Relaxed structures from a DFT study of an adlayer of CH2CHCH2 on Si-terminated IrSi(011) (axes b < a < c)

They can include metastable forms and reference structures, such as a clean host or a free molecule. Learned potentials proposed many of the starting structures, and made any amorphous part.

A slab (C12H20Ir48Si48), relaxed in rev-vdW-DF2 with the first 48 atoms held:
128
Lattice="13.176 0 0 -5.5698 11.9409 0 0 0 25" pbc="T T F"
Si 6.923 2.416 6
Si -0.296 2.818 6
Si 2.237 5.401 6
Si 8.194 5.803 6
Si -2.449 8.386 6
Si 3.507 8.788 6
Si 6.04 11.371 6
Si -1.179 11.774 6
Ir 0.398 0.6 6.788
Ir 4.62 2.107 6.788
Ir 8.888 3.585 6.788
Ir -0.066 5.092 6.788
Ir 4.201 6.571 6.788
Ir 8.423 8.078 6.788
Ir -0.485 9.556 6.788
Ir 3.737 11.063 6.788
Ir 6.696 0.194 7.05
Ir 10.963 1.672 7.05
Ir 2.009 3.179 7.05
Ir 6.277 4.657 7.05
Ir -2.677 6.164 7.05
Ir 1.59 7.643 7.05
Ir 5.812 9.15 7.05
Ir -3.096 10.628 7.05
Si 2.703 0.961 7.837
Si 8.66 1.364 7.837
Si 11.193 3.947 7.837
Si 3.973 4.349 7.837
Si 6.506 6.932 7.837
Si -0.713 7.334 7.837
Si 1.82 9.917 7.837
Si 7.777 10.319 7.837
Si 12.434 0.724 8.916
Si 5.215 1.126 8.916
Si 7.747 3.709 8.916
Si 0.528 4.111 8.916
Si 3.061 6.694 8.916
Si 9.018 7.096 8.916
Si -1.625 9.68 8.916
Si 4.331 10.082 8.916
Ir 10.131 0.415 9.704
Ir 1.222 1.894 9.704
Ir 5.444 3.401 9.704
Ir 9.712 4.879 9.704
Ir 0.758 6.386 9.704
Ir 5.025 7.864 9.704
Ir -3.929 9.371 9.704
Ir 0.339 10.849 9.704
Ir 7.51 1.498 9.926
Ir -1.377 2.951 9.881
Ir 2.822 4.478 9.886
Ir 7.114 5.948 9.928
Ir -1.865 7.46 9.92
Ir 2.425 8.922 9.884
Ir 6.641 10.479 9.94
Ir -2.247 11.918 9.873
Si 3.503 2.263 10.684
Si 9.524 2.638 10.675
Si -1.196 5.248 10.7
Si 4.827 5.611 10.702
Si 7.303 8.242 10.679
Si 0.149 8.604 10.668
Si 2.597 11.222 10.697
Si -4.517 11.594 10.68
Si 0.057 1.964 11.917
Si 6.024 2.442 11.895
Si 8.592 5.009 11.896
Si 1.34 5.375 11.898
Si 3.846 7.964 11.892
Si -3.333 8.387 11.891
Si -0.785 10.969 11.898
Si 5.104 11.333 11.88
Ir 5.874 9.098 12.45
Ir -3.14 10.716 12.44
Ir 10.891 1.723 12.483
Ir 2.084 3.144 12.459
Ir 1.527 7.698 12.483
Ir 6.758 0.217 12.573
Ir 8.306 2.751 12.642
Ir 6.265 4.739 12.582
Ir -2.604 6.178 12.58
Ir -1.069 8.717 12.632
Ir 4.113 1.229 12.684
Ir -0.58 4.184 12.662
Ir 3.604 5.721 12.665
Ir 7.916 7.22 12.676
Ir 3.202 10.163 12.667
Ir 7.339 11.618 12.673
Si 9.042 0.516 13.549
Si 1.841 0.895 13.509
Si 4.276 3.515 13.548
Si -0.314 6.48 13.549
Si 10.308 3.863 13.551
Si 5.557 6.937 13.552
Si 8.146 9.478 13.552
Si 0.916 9.836 13.551
C 6.8 0.15 14.815
C 6.165 4.761 14.83
C -2.549 6.12 14.823
C 7.625 11.666 14.905
H 12.163 0.018 15.145
H 6.079 0.932 15.084
H 7.16 4.394 15.108
H 9.895 6.89 15.099
C 1.053 0.778 15.239
C 10.181 4.715 15.246
C 0.747 10.699 15.234
C 8.225 0.511 15.269
C 5.058 3.789 15.255
C 5.941 6.215 15.272
C -1.127 6.502 15.267
C 7.957 10.231 15.306
H 0.592 1.754 15.461
H -0.319 10.711 15.515
H 5.471 2.846 15.646
H 9.136 4.711 15.596
H 8.27 1.518 15.716
H 6.867 6.673 15.661
H -1.089 7.523 15.683
H 7.111 9.748 15.82
H -4.311 10.153 15.923
H 4.373 4.207 16.009
H 10.811 4.272 16.034
H -0.696 5.801 15.999
H 5.145 6.324 16.025
H 3.077 11.727 15.983
H 1.743 0.5 16.05
H 1.329 10.255 16.058

A slab (C12H20Ir48Si48), relaxed in rev-vdW-DF2 with the first 48 atoms held:
128
Lattice="13.176 0 0 -5.5698 11.9409 0 0 0 25" pbc="T T F"
Si 6.923 2.416 6
Si -0.296 2.818 6
Si 2.237 5.401 6
Si 8.194 5.803 6
Si -2.449 8.386 6
Si 3.507 8.788 6
Si 6.04 11.371 6
Si -1.179 11.774 6
Ir 0.398 0.6 6.788
Ir 4.62 2.107 6.788
Ir 8.888 3.585 6.788
Ir -0.066 5.092 6.788
Ir 4.201 6.571 6.788
Ir 8.423 8.078 6.788
Ir -0.485 9.556 6.788
Ir 3.737 11.063 6.788
Ir 6.696 0.194 7.05
Ir 10.963 1.672 7.05
Ir 2.009 3.179 7.05
Ir 6.277 4.657 7.05
Ir -2.677 6.164 7.05
Ir 1.59 7.643 7.05
Ir 5.812 9.15 7.05
Ir -3.096 10.628 7.05
Si 2.703 0.961 7.837
Si 8.66 1.364 7.837
Si 11.193 3.947 7.837
Si 3.973 4.349 7.837
Si 6.506 6.932 7.837
Si -0.713 7.334 7.837
Si 1.82 9.917 7.837
Si 7.777 10.319 7.837
Si 12.434 0.724 8.916
Si 5.215 1.126 8.916
Si 7.747 3.709 8.916
Si 0.528 4.111 8.916
Si 3.061 6.694 8.916
Si 9.018 7.096 8.916
Si -1.625 9.68 8.916
Si 4.331 10.082 8.916
Ir 10.131 0.415 9.704
Ir 1.222 1.894 9.704
Ir 5.444 3.401 9.704
Ir 9.712 4.879 9.704
Ir 0.758 6.386 9.704
Ir 5.025 7.864 9.704
Ir -3.929 9.371 9.704
Ir 0.339 10.849 9.704
Ir 7.526 1.522 9.943
Ir -1.363 2.967 9.876
Ir 2.822 4.478 9.921
Ir 7.112 5.935 9.882
Ir -1.847 7.493 9.943
Ir 2.44 8.938 9.876
Ir 6.626 10.448 9.921
Ir -2.261 11.905 9.882
Si 3.481 2.263 10.697
Si 9.546 2.634 10.682
Si -1.171 5.237 10.695
Si 4.837 5.622 10.673
Si 7.284 8.233 10.697
Si 0.173 8.604 10.682
Si 2.633 11.208 10.695
Si -4.536 11.593 10.673
Si 0.095 2.013 11.904
Si 5.98 2.368 11.882
Si 8.527 4.936 11.913
Si 1.343 5.403 11.897
Si 3.898 7.984 11.904
Si -3.393 8.338 11.882
Si -0.846 10.907 11.912
Si 5.146 11.373 11.898
Ir 6.755 0.128 12.432
Ir 10.917 1.766 12.449
Ir -2.618 6.098 12.432
Ir 1.544 7.737 12.45
Ir 6.194 4.7 12.486
Ir -3.179 10.671 12.485
Ir 2.073 3.19 12.575
Ir 3.605 5.729 12.632
Ir 5.876 9.161 12.575
Ir 7.408 11.699 12.632
Ir 4.086 1.182 12.658
Ir 8.211 2.654 12.665
Ir -0.567 4.222 12.724
Ir 7.889 7.153 12.658
Ir -1.162 8.624 12.665
Ir 3.236 10.192 12.724
Si 4.35 3.487 13.548
Si 10.323 3.876 13.514
Si 8.153 9.458 13.548
Si 0.951 9.846 13.514
Si 9.026 0.523 13.558
Si 1.8 0.872 13.551
Si -0.346 6.494 13.557
Si 5.604 6.842 13.551
C 2.113 3.135 14.817
C 5.916 9.106 14.817
C 8.474 2.722 14.898
C -0.9 8.693 14.898
H 7.443 3.017 15.132
H 1.403 3.928 15.086
H -1.931 8.989 15.132
H 5.206 9.899 15.086
C 1.616 1.746 15.23
C 9.508 3.775 15.233
C 5.42 7.717 15.23
C 0.134 9.745 15.233
C 8.802 1.289 15.302
C 3.542 3.479 15.271
C -0.573 7.26 15.302
C 7.345 9.45 15.271
H 9.047 4.754 15.441
H -0.327 10.725 15.44
H 0.545 1.766 15.491
H 4.348 7.737 15.491
H 3.596 4.484 15.72
H 7.399 10.455 15.72
H 7.952 0.804 15.807
H -1.424 6.773 15.804
H 9.702 1.211 15.932
H 0.326 7.181 15.934
H 3.96 2.746 15.978
H 7.763 8.717 15.979
H 2.18 1.302 16.067
H 10.187 3.502 16.056
H 5.983 7.274 16.067
H 0.812 9.473 16.057

A slab (C18H30Ir48Si48), relaxed in rev-vdW-DF2 with the first 48 atoms held:
144
Lattice="13.176 0 0 -5.5698 11.9409 0 0 0 25" pbc="T T F"
Si 6.923 2.416 6
Si -0.296 2.818 6
Si 2.237 5.401 6
Si 8.194 5.803 6
Si -2.449 8.386 6
Si 3.507 8.788 6
Si 6.04 11.371 6
Si -1.179 11.774 6
Ir 0.398 0.6 6.788
Ir 4.62 2.107 6.788
Ir 8.888 3.585 6.788
Ir -0.066 5.092 6.788
Ir 4.201 6.571 6.788
Ir 8.423 8.078 6.788
Ir -0.485 9.556 6.788
Ir 3.737 11.063 6.788
Ir 6.696 0.194 7.05
Ir 10.963 1.672 7.05
Ir 2.009 3.179 7.05
Ir 6.277 4.657 7.05
Ir -2.677 6.164 7.05
Ir 1.59 7.643 7.05
Ir 5.812 9.15 7.05
Ir -3.096 10.628 7.05
Si 2.703 0.961 7.837
Si 8.66 1.364 7.837
Si 11.193 3.947 7.837
Si 3.973 4.349 7.837
Si 6.506 6.932 7.837
Si -0.713 7.334 7.837
Si 1.82 9.917 7.837
Si 7.777 10.319 7.837
Si 12.434 0.724 8.916
Si 5.215 1.126 8.916
Si 7.747 3.709 8.916
Si 0.528 4.111 8.916
Si 3.061 6.694 8.916
Si 9.018 7.096 8.916
Si -1.625 9.68 8.916
Si 4.331 10.082 8.916
Ir 10.131 0.415 9.704
Ir 1.222 1.894 9.704
Ir 5.444 3.401 9.704
Ir 9.712 4.879 9.704
Ir 0.758 6.386 9.704
Ir 5.025 7.864 9.704
Ir -3.929 9.371 9.704
Ir 0.339 10.849 9.704
Ir 7.505 1.486 9.914
Ir 11.794 2.939 9.925
Ir 7.118 5.945 9.919
Ir -1.868 7.457 9.914
Ir 2.421 8.91 9.925
Ir -2.255 11.915 9.919
Ir 2.836 4.493 9.976
Ir 6.639 10.463 9.976
Si 3.459 2.284 10.683
Si 9.524 2.625 10.66
Si -1.206 5.247 10.669
Si 4.854 5.645 10.68
Si 7.263 8.254 10.683
Si 0.151 8.595 10.66
Si 2.597 11.218 10.669
Si -4.519 11.615 10.681
Si 6.027 2.405 11.845
Si 1.314 5.339 11.83
Si -3.346 8.375 11.845
Si 5.117 11.309 11.831
Si 0.12 1.974 11.918
Si 8.559 4.978 11.859
Si 3.923 7.944 11.918
Si -0.814 10.948 11.859
Ir 6.705 0.186 12.525
Ir 6.275 4.698 12.528
Ir -2.668 6.157 12.524
Ir -3.098 10.668 12.528
Ir 4.055 1.236 12.631
Ir 8.322 2.7 12.615
Ir -0.645 4.175 12.638
Ir 7.858 7.206 12.631
Ir -1.051 8.67 12.614
Ir 3.158 10.146 12.638
Ir 10.949 1.604 12.668
Ir 3.582 5.611 12.7
Ir 1.576 7.575 12.668
Ir 7.385 11.581 12.7
Ir 2.017 3.233 12.846
Ir 5.82 9.204 12.846
Si 8.948 0.467 13.504
Si 4.392 3.436 13.545
Si 10.261 3.848 13.502
Si -0.425 6.437 13.504
Si 8.195 9.406 13.545
Si 0.888 9.819 13.502
Si 1.772 0.912 13.587
Si 5.575 6.882 13.587
C 11.462 1.034 14.729
C 2.711 5.637 14.747
C 2.089 7.004 14.729
C 6.514 11.607 14.747
C 6.728 0.103 14.772
C 1.924 4.364 14.803
C 6.314 4.68 14.765
C -2.645 6.073 14.772
C 5.727 10.334 14.803
C -3.059 10.65 14.766
H 12.216 1.779 15.029
H 7.335 4.351 14.99
H 0.849 4.491 14.982
H 2.843 7.749 15.029
H -2.038 10.322 14.99
H 4.652 10.462 14.982
H 5.926 0.796 15.054
H 9.73 6.767 15.054
C 8.116 0.589 15.217
C 5.279 3.637 15.21
C 10.204 4.64 15.218
C -1.257 6.559 15.217
C -4.094 9.607 15.21
C 0.831 10.611 15.218
C 2.261 0.144 15.262
C 6.064 6.114 15.262
H 10.591 1.135 15.399
H 3.572 5.601 15.421
H 1.219 7.106 15.399
H 7.375 11.571 15.421
H 8.096 1.649 15.527
H 5.777 2.688 15.465
H 2.338 3.658 15.537
H -1.277 7.62 15.526
H -3.595 8.659 15.465
H 6.141 9.628 15.537
H 3.202 0.621 15.587
H 7.005 6.591 15.587
H 9.21 4.57 15.686
H -0.163 10.541 15.687
H 10.943 4.227 15.924
H 1.57 10.197 15.924
H -0.838 5.963 16.045
H 2.965 11.933 16.045
H 1.548 0.203 16.101
H 4.677 3.94 16.082
H 5.351 6.174 16.101
H 8.48 9.91 16.082

A slab (C18H30Ir48Si48), relaxed in rev-vdW-DF2 with the first 48 atoms held:
144
Lattice="13.176 0 0 -5.5698 11.9409 0 0 0 25" pbc="T T F"
Si 6.923 2.416 6
Si -0.296 2.818 6
Si 2.237 5.401 6
Si 8.194 5.803 6
Si -2.449 8.386 6
Si 3.507 8.788 6
Si 6.04 11.371 6
Si -1.179 11.774 6
Ir 0.398 0.6 6.788
Ir 4.62 2.107 6.788
Ir 8.888 3.585 6.788
Ir -0.066 5.092 6.788
Ir 4.201 6.571 6.788
Ir 8.423 8.078 6.788
Ir -0.485 9.556 6.788
Ir 3.737 11.063 6.788
Ir 6.696 0.194 7.05
Ir 10.963 1.672 7.05
Ir 2.009 3.179 7.05
Ir 6.277 4.657 7.05
Ir -2.677 6.164 7.05
Ir 1.59 7.643 7.05
Ir 5.812 9.15 7.05
Ir -3.096 10.628 7.05
Si 2.703 0.961 7.837
Si 8.66 1.364 7.837
Si 11.193 3.947 7.837
Si 3.973 4.349 7.837
Si 6.506 6.932 7.837
Si -0.713 7.334 7.837
Si 1.82 9.917 7.837
Si 7.777 10.319 7.837
Si 12.434 0.724 8.916
Si 5.215 1.126 8.916
Si 7.747 3.709 8.916
Si 0.528 4.111 8.916
Si 3.061 6.694 8.916
Si 9.018 7.096 8.916
Si -1.625 9.68 8.916
Si 4.331 10.082 8.916
Ir 10.131 0.415 9.704
Ir 1.222 1.894 9.704
Ir 5.444 3.401 9.704
Ir 9.712 4.879 9.704
Ir 0.758 6.386 9.704
Ir 5.025 7.864 9.704
Ir -3.929 9.371 9.704
Ir 0.339 10.849 9.704
Ir 7.508 1.489 9.917
Ir -1.373 2.945 9.92
Ir 7.121 5.949 9.917
Ir -1.863 7.463 9.913
Ir 2.415 8.909 9.931
Ir 6.639 10.464 9.917
Ir -2.274 11.915 9.935
Ir 2.839 4.494 9.983
Si 3.458 2.281 10.684
Si 9.533 2.626 10.659
Si -1.202 5.254 10.664
Si 4.856 5.64 10.675
Si 7.281 8.259 10.676
Si 0.146 8.601 10.664
Si 2.613 11.221 10.672
Si -4.591 11.624 10.786
Si 6.05 2.413 11.841
Si 8.572 4.999 11.842
Si 1.326 5.351 11.833
Si 0.157 1.997 11.927
Si 3.872 7.914 11.881
Si -3.332 8.409 11.85
Si -0.791 10.972 11.86
Si 5.192 11.355 11.86
Ir 6.752 0.2 12.539
Ir 6.287 4.713 12.522
Ir -2.643 6.19 12.52
Ir 5.864 9.093 12.507
Ir -3.086 10.686 12.55
Ir 4.09 1.248 12.633
Ir 8.334 2.722 12.615
Ir -0.621 4.207 12.637
Ir 7.909 7.212 12.634
Ir -1.03 8.706 12.629
Ir 3.229 10.155 12.624
Ir 10.988 1.695 12.668
Ir 3.581 5.618 12.702
Ir 1.579 7.594 12.678
Ir 2.04 3.236 12.884
Ir 7.423 11.655 12.975
Si 9.015 0.488 13.5
Si 10.242 3.929 13.474
Si -0.413 6.46 13.51
Si 5.605 6.894 13.533
Si 0.943 9.847 13.505
Si 4.421 3.45 13.552
Si 8.183 9.424 13.593
Si 1.875 0.933 13.674
C 2.102 7.029 14.737
H 5.217 10.985 14.674
C 6.815 0.115 14.792
C 11.57 1.704 14.752
C 1.941 4.393 14.827
C 6.331 4.725 14.757
C 2.727 5.664 14.753
C -2.634 6.129 14.766
C -2.952 10.589 14.758
H -0.989 2.595 14.943
H -1.95 10.18 14.943
C 6.268 11.134 14.927
C 12.378 0.487 15.006
H 7.354 4.41 14.987
H 0.867 4.523 15.006
H 9.755 6.838 15.043
H 2.854 7.778 15.031
H 6.029 0.824 15.076
C 8.213 0.581 15.227
C 5.309 3.673 15.214
C 10.183 4.701 15.2
C 6.072 6.168 15.232
C -1.239 6.584 15.222
C -4.03 9.604 15.238
C 0.896 10.627 15.229
C 2.504 0.088 15.283
H 10.684 1.751 15.408
H 3.597 5.632 15.414
H 1.233 7.128 15.409
H 3.505 0.506 15.492
H 5.82 2.733 15.475
H -1.24 7.639 15.548
H -3.574 8.648 15.535
H 6.691 10.338 15.539
H 0.08 0.622 15.645
H 8.201 1.633 15.563
H 2.36 3.695 15.566
H 9.177 4.649 15.644
H 7.007 6.648 15.567
H -0.102 10.57 15.692
H 10.895 4.28 15.926
H 1.625 10.197 15.935
H -0.833 5.967 16.042
H 3.076 11.9 16.028
H 4.705 3.976 16.085
H 5.344 6.24 16.057
H -4.599 9.976 16.106
H 1.915 0.168 16.213

A slab (C18H30Ir48Si48), relaxed in rev-vdW-DF2 with the first 48 atoms held:
144
Lattice="13.176 0 0 -5.5698 11.9409 0 0 0 25" pbc="T T F"
Si 6.923 2.416 6
Si -0.296 2.818 6
Si 2.237 5.401 6
Si 8.194 5.803 6
Si -2.449 8.386 6
Si 3.507 8.788 6
Si 6.04 11.371 6
Si -1.179 11.774 6
Ir 0.398 0.6 6.788
Ir 4.62 2.107 6.788
Ir 8.888 3.585 6.788
Ir -0.066 5.092 6.788
Ir 4.201 6.571 6.788
Ir 8.423 8.078 6.788
Ir -0.485 9.556 6.788
Ir 3.737 11.063 6.788
Ir 6.696 0.194 7.05
Ir 10.963 1.672 7.05
Ir 2.009 3.179 7.05
Ir 6.277 4.657 7.05
Ir -2.677 6.164 7.05
Ir 1.59 7.643 7.05
Ir 5.812 9.15 7.05
Ir -3.096 10.628 7.05
Si 2.703 0.961 7.837
Si 8.66 1.364 7.837
Si 11.193 3.947 7.837
Si 3.973 4.349 7.837
Si 6.506 6.932 7.837
Si -0.713 7.334 7.837
Si 1.82 9.917 7.837
Si 7.777 10.319 7.837
Si 12.434 0.724 8.916
Si 5.215 1.126 8.916
Si 7.747 3.709 8.916
Si 0.528 4.111 8.916
Si 3.061 6.694 8.916
Si 9.018 7.096 8.916
Si -1.625 9.68 8.916
Si 4.331 10.082 8.916
Ir 10.131 0.415 9.704
Ir 1.222 1.894 9.704
Ir 5.444 3.401 9.704
Ir 9.712 4.879 9.704
Ir 0.758 6.386 9.704
Ir 5.025 7.864 9.704
Ir -3.929 9.371 9.704
Ir 0.339 10.849 9.704
Ir 7.538 1.529 9.94
Ir -1.379 2.96 9.925
Ir 2.82 4.486 9.874
Ir 7.098 5.932 9.912
Ir -1.852 7.478 9.896
Ir 2.413 8.911 9.899
Ir -2.237 11.928 9.924
Ir 6.65 10.487 9.995
Si 2.611 11.215 10.638
Si 3.488 2.288 10.662
Si 9.528 2.645 10.71
Si -1.18 5.26 10.672
Si 4.81 5.614 10.686
Si 7.276 8.25 10.675
Si -4.528 11.622 10.657
Si 0.113 8.595 10.783
Si 8.555 4.938 11.835
Si 0.044 1.973 11.883
Si 5.958 2.333 11.871
Si 1.353 5.377 11.873
Si 3.869 7.931 11.891
Si -3.317 8.34 11.879
Si -0.857 10.82 11.917
Si 5.1 11.333 11.874
Ir 6.733 0.092 12.386
Ir 2.085 3.125 12.417
Ir -2.598 6.117 12.428
Ir -3.235 10.664 12.404
Ir 1.522 7.699 12.536
Ir 4.051 1.06 12.631
Ir 10.898 1.709 12.573
Ir 6.256 4.629 12.623
Ir 7.906 7.137 12.581
Ir 5.871 9.115 12.614
Ir 3.196 10.113 12.607
Ir 8.194 2.671 12.708
Ir -0.57 4.18 12.654
Ir 3.601 5.676 12.672
Ir 7.32 11.67 12.737
Ir -1.111 8.663 12.911
Si 8.905 0.438 13.504
Si 1.792 0.901 13.495
Si 4.231 3.464 13.514
Si 10.329 3.936 13.483
Si 5.562 6.847 13.489
Si 8.15 9.424 13.521
Si -0.28 6.394 13.598
Si 0.97 9.887 13.641
C 7.076 4.611 14.643
C 11.083 1.19 14.72
C 8.103 3.528 14.721
C 12.307 0.346 14.753
H 7.541 5.589 14.839
C 3.929 1.289 14.867
C 6.034 8.93 14.872
H -2.808 7.003 15.014
H 4.627 0.478 15.117
H -2.653 9.435 15.132
C 9.772 0.542 15.196
H 11.274 2.147 15.214
H 7.73 2.632 15.243
C 4.437 2.664 15.235
C 9.483 3.982 15.194
C -1.832 7.457 15.219
C 5.45 7.567 15.231
C -1.738 8.843 15.18
H 5.411 9.764 15.215
H 6.567 11.327 15.247
H -0.049 0.874 15.254
C 2.483 0.99 15.266
H 6.247 4.475 15.349
C 7.515 9.098 15.28
H 5.506 2.624 15.492
C -0.696 6.536 15.472
H 4.377 7.631 15.472
C 1.227 10.291 15.527
H 1.972 11.102 15.459
H 9.466 4.984 15.651
H 7.926 8.173 15.713
H -0.898 9.316 15.679
H 4.361 11.51 15.687
H 2.388 0.008 15.759
H 9.233 1.185 15.91
H 2.051 1.771 15.91
H 9.926 3.29 15.923
H -1.002 5.571 15.895
H 0.121 6.994 16.042
H 2.679 8.711 15.977
H 7.671 9.911 16.007
H 0.329 10.746 15.977
H 3.884 3.148 16.056
H 5.971 7.054 16.054
C 1.776 9.195 16.37
C 1.269 8.764 17.53
H 0.368 9.207 17.962
H 1.739 7.954 18.09

A slab (C18H30Ir48Si48), relaxed in rev-vdW-DF2 with the first 48 atoms held:
144
Lattice="13.176 0 0 -5.5698 11.9409 0 0 0 25" pbc="T T F"
Si 6.923 2.416 6
Si -0.296 2.818 6
Si 2.237 5.401 6
Si 8.194 5.803 6
Si -2.449 8.386 6
Si 3.507 8.788 6
Si 6.04 11.371 6
Si -1.179 11.774 6
Ir 0.398 0.6 6.788
Ir 4.62 2.107 6.788
Ir 8.888 3.585 6.788
Ir -0.066 5.092 6.788
Ir 4.201 6.571 6.788
Ir 8.423 8.078 6.788
Ir -0.485 9.556 6.788
Ir 3.737 11.063 6.788
Ir 6.696 0.194 7.05
Ir 10.963 1.672 7.05
Ir 2.009 3.179 7.05
Ir 6.277 4.657 7.05
Ir -2.677 6.164 7.05
Ir 1.59 7.643 7.05
Ir 5.812 9.15 7.05
Ir -3.096 10.628 7.05
Si 2.703 0.961 7.837
Si 8.66 1.364 7.837
Si 11.193 3.947 7.837
Si 3.973 4.349 7.837
Si 6.506 6.932 7.837
Si -0.713 7.334 7.837
Si 1.82 9.917 7.837
Si 7.777 10.319 7.837
Si 12.434 0.724 8.916
Si 5.215 1.126 8.916
Si 7.747 3.709 8.916
Si 0.528 4.111 8.916
Si 3.061 6.694 8.916
Si 9.018 7.096 8.916
Si -1.625 9.68 8.916
Si 4.331 10.082 8.916
Ir 10.131 0.415 9.704
Ir 1.222 1.894 9.704
Ir 5.444 3.401 9.704
Ir 9.712 4.879 9.704
Ir 0.758 6.386 9.704
Ir 5.025 7.864 9.704
Ir -3.929 9.371 9.704
Ir 0.339 10.849 9.704
Ir 11.794 2.958 9.911
Ir 2.82 4.485 9.892
Ir 7.113 5.942 9.883
Ir -1.867 7.469 9.913
Ir 2.431 8.939 9.892
Ir -2.236 11.923 9.919
Ir 7.498 1.468 9.974
Ir 6.662 10.499 9.964
Si 3.493 2.292 10.667
Si 9.513 2.637 10.692
Si -1.198 5.263 10.677
Si 4.824 5.621 10.695
Si 7.3 8.235 10.673
Si 0.152 8.611 10.659
Si -4.489 11.605 10.691
Si 2.573 11.214 10.767
Si 0.077 1.973 11.866
Si 6.057 2.436 11.916
Si 8.568 4.993 11.89
Si 1.349 5.365 11.893
Si 3.854 7.983 11.927
Si -3.367 8.395 11.884
Si -0.717 10.999 11.898
Si 5.092 11.333 11.856
Ir 5.869 9.104 12.433
Ir 2.08 3.141 12.472
Ir 6.23 4.754 12.474
Ir -2.613 6.19 12.546
Ir 1.534 7.679 12.456
Ir -3.102 10.691 12.541
Ir 4.103 1.255 12.629
Ir 10.97 1.7 12.55
Ir -0.585 4.195 12.627
Ir -1.067 8.722 12.615
Ir 8.337 2.751 12.675
Ir 3.603 5.716 12.671
Ir 7.885 7.19 12.667
Ir 7.335 11.625 12.693
Ir 3.185 10.189 12.757
Ir 6.739 0.293 12.887
Si 1.806 0.934 13.518
Si 10.296 3.922 13.495
Si -0.316 6.484 13.523
Si 8.083 9.447 13.541
Si 9.069 0.521 13.595
Si 4.292 3.529 13.583
Si 5.581 6.89 13.587
Si 0.924 9.701 13.603
C 12.205 0.115 14.711
C 11.27 1.272 14.695
C -2.553 6.119 14.795
C -3.153 10.672 14.779
H -0.823 11.828 14.786
H 6.103 11.12 14.934
C 0.247 11.692 14.941
C 6.626 0.901 15.035
H 6.173 1.891 15.05
H -2.167 10.275 15.049
H 11.73 2.171 15.131
H 9.888 6.884 15.072
C 2.24 0.191 15.229
C 10.173 4.715 15.214
C -1.131 6.498 15.241
C -4.262 9.707 15.23
C 9.888 0.939 15.265
H 13.026 0.255 15.415
C 0.667 10.322 15.381
C 4.236 3.573 15.524
H 9.117 4.707 15.529
C 5.497 7.063 15.511
H 3.19 0.641 15.554
H 7.547 0.817 15.612
H 2.821 5.266 15.615
H -3.838 8.761 15.601
H 9.398 1.849 15.652
H -1.095 7.512 15.673
H 4.307 2.558 15.943
H 5.119 4.145 15.855
C 2.961 4.225 15.939
H 4.77 6.334 15.894
H 6.502 6.771 15.866
C 5.149 8.442 15.937
H 5.955 9.181 15.884
H 1.619 10.335 15.93
H 10.788 4.274 16.015
H -0.704 5.789 15.968
H -0.103 9.798 15.964
H 8.265 10.119 16.019
H 9.918 0.182 16.066
H 1.536 0.31 16.067
C 3.934 8.845 16.334
H 3.09 8.152 16.393
C 1.964 3.629 16.604
H 3.752 9.882 16.621
H 1.041 4.161 16.84
H 2.038 2.591 16.939
